Relaxed crystal structures

HfFe3B2 (P6/mmm), relaxed in r2SCAN:
{"group": "P6/mmm", "cell": {"a": 4.747, "c": 3.239}, "sites": [["Hf", "1a", 0, 0, 0], ["Fe", "3g", 0.5, 0, 0.5], ["B", "2c", "1/3", "2/3", 0]]}

CeFe3B2 (Cmmm), relaxed in r2SCAN:
{"group": "Cmmm", "cell": {"a": 4.984, "b": 9.406, "c": 2.954}, "sites": [["Ce", "2a", 0, 0, 0], ["Fe", "2c", 0.5, 0, 0.5], ["Fe", "4f", 0.25, 0.25, 0.5], ["B", "4i", 0, 0.3413, 0]]}

ScFe3B2 (P6/mmm), relaxed in r2SCAN:
{"group": "P6/mmm", "cell": {"a": 4.84, "c": 3.163}, "sites": [["Sc", "1a", 0, 0, 0], ["Fe", "3g", 0.5, 0, 0.5], ["B", "2c", "1/3", "2/3", 0]]}

NaFe4B4 (P42/n), relaxed in r2SCAN:
{"group": "P4_2/n", "origin": 2, "cell": {"a": 6.922, "c": 3.884}, "sites": [["Na", "2a", 0.25, 0.25, 0.25], ["Fe", "8g", 0.1201, 0.6258, 0.1293], ["B", "8g", 0.0625, 0.9241, 0.1336]]}
